Relaxed structures: Ca2Pt3Cu

One point defect at a time was put into Ca2Pt3Cu: Ca vacancy; Pt-on-Ca antisite; Cu vacancy. The perfect cell has 24 atoms. Its lattice was held, and the atoms relaxed.

A neutral Ca vacancy in Ca2Pt3Cu (R-3m), 24-atom cell, relaxed in r2SCAN (our DFT code):
{"group": "R3m", "cell": {"a": 10.951, "c": 12.491}, "sites": [["Ca", "3a", 0, 0, 0.4095], ["Ca", "9b", 0.0348, 0.5174, 0.3651], ["Ca", "9b", 0.1667, 0.3333, 0.9578], ["Cu", "3a", 0, 0, 0.0038], ["Cu", "9b", 0.0013, 0.5006, 0.9982], ["Pt", "9b", 0.0818, 0.1637, 0.1704], ["Pt", "9b", 0.1663, 0.0831, 0.8388], ["Pt", "18c", 0.0771, 0.4083, 0.1618]]}

A neutral Ca vacancy in Ca2Pt3Cu (R-3m), 24-atom cell, relaxed in PBEsol (VASP):
{"group": "R3m", "cell": {"a": 10.86, "c": 12.464}, "sites": [["Ca", "3a", 0, 0, 0.4063], ["Ca", "9b", 0, 0.5, 0.6244], ["Ca", "9b", 0.0323, 0.5162, 0.3662], ["Cu", "3a", 0, 0, 0.0036], ["Cu", "9b", 0.0006, 0.5003, 0.9983], ["Pt", "9b", 0.0821, 0.1641, 0.17], ["Pt", "9b", 0.1663, 0.0832, 0.8385], ["Pt", "18c", 0.0779, 0.4095, 0.1621]]}

A neutral Ca vacancy in Ca2Pt3Cu (R-3m), 24-atom cell, relaxed in LDA (our DFT code):
{"group": "R3m", "cell": {"a": 10.765, "c": 12.288}, "sites": [["Ca", "3a", 0, 0, 0.4052], ["Ca", "9b", 0.0002, 0.5001, 0.6245], ["Ca", "9b", 0.0318, 0.5159, 0.3663], ["Cu", "3a", 0, 0, 0.0037], ["Cu", "9b", 0.1668, 0.3336, 0.3316], ["Pt", "9b", 0.0821, 0.1642, 0.1702], ["Pt", "9b", 0.1663, 0.0831, 0.8383], ["Pt", "18c", 0.0784, 0.41, 0.1621]]}

A neutral Pt-on-Ca antisite in Ca2Pt3Cu (R-3m), 24-atom cell, relaxed in r2SCAN (our DFT code):
{"group": "R3m", "cell": {"a": 10.951, "c": 12.491}, "sites": [["Ca", "3a", 0, 0, 0.3932], ["Ca", "9b", 0.0017, 0.5009, 0.6248], ["Ca", "9b", 0.0201, 0.5101, 0.3694], ["Cu", "3a", 0, 0, 0.0024], ["Cu", "9b", 0.1701, 0.3402, 0.3312], ["Pt", "3a", 0, 0, 0.6372], ["Pt", "9b", 0.0823, 0.1646, 0.1693], ["Pt", "9b", 0.1653, 0.0826, 0.8333], ["Pt", "18c", 0.084, 0.4168, 0.1638]]}

A neutral Pt-on-Ca antisite in Ca2Pt3Cu (R-3m), 24-atom cell, relaxed in PBEsol (VASP):
{"group": "R3m", "cell": {"a": 10.86, "c": 12.464}, "sites": [["Ca", "3a", 0, 0, 0.3908], ["Ca", "9b", 0.0017, 0.5009, 0.6247], ["Ca", "9b", 0.0178, 0.5089, 0.3704], ["Cu", "3a", 0, 0, 0.0014], ["Cu", "9b", 0.1698, 0.3395, 0.3317], ["Pt", "3a", 0, 0, 0.6351], ["Pt", "9b", 0.0825, 0.165, 0.1686], ["Pt", "9b", 0.1653, 0.0826, 0.8319], ["Pt", "18c", 0.0851, 0.4182, 0.1651]]}

A neutral Pt-on-Ca antisite in Ca2Pt3Cu (R-3m), 24-atom cell, relaxed in LDA (our DFT code):
{"group": "R3m", "cell": {"a": 10.765, "c": 12.288}, "sites": [["Ca", "3a", 0, 0, 0.39], ["Ca", "9b", 0.002, 0.501, 0.6248], ["Ca", "9b", 0.0177, 0.5089, 0.3706], ["Cu", "3a", 0, 0, 0.0015], ["Cu", "9b", 0.1696, 0.3392, 0.3319], ["Pt", "3a", 0, 0, 0.6336], ["Pt", "9b", 0.0825, 0.1651, 0.1687], ["Pt", "9b", 0.1654, 0.0827, 0.8321], ["Pt", "18c", 0.0852, 0.4182, 0.1651]]}

A neutral Cu vacancy in Ca2Pt3Cu (R-3m), 24-atom cell, relaxed in r2SCAN (our DFT code):
{"group": "R-3m", "cell": {"a": 10.951, "c": 12.491}, "sites": [["Ca", "6c", 0, 0, 0.3761], ["Ca", "18h", 0.0034, 0.5017, 0.6259], ["Cu", "9e", 0, 0.5, 0], ["Pt", "18g", 0, 0.2517, 0.5], ["Pt", "18h", 0.082, 0.164, 0.1705]]}

A neutral Cu vacancy in Ca2Pt3Cu (R-3m), 24-atom cell, relaxed in PBEsol (VASP):
{"group": "R-3m", "cell": {"a": 10.86, "c": 12.464}, "sites": [["Ca", "6c", 0, 0, 0.3763], ["Ca", "18h", 0.0031, 0.5016, 0.6256], ["Cu", "9e", 0, 0.5, 0], ["Pt", "18g", 0, 0.2516, 0.5], ["Pt", "18h", 0.082, 0.164, 0.1703]]}

A neutral Cu vacancy in Ca2Pt3Cu (R-3m), 24-atom cell, relaxed in LDA (our DFT code):
{"group": "R-3m", "cell": {"a": 10.765, "c": 12.288}, "sites": [["Ca", "6c", 0, 0, 0.3762], ["Ca", "18h", 0.0032, 0.5016, 0.6257], ["Cu", "9e", 0, 0.5, 0], ["Pt", "18g", 0, 0.2516, 0.5], ["Pt", "18h", 0.0821, 0.1641, 0.1698]]}
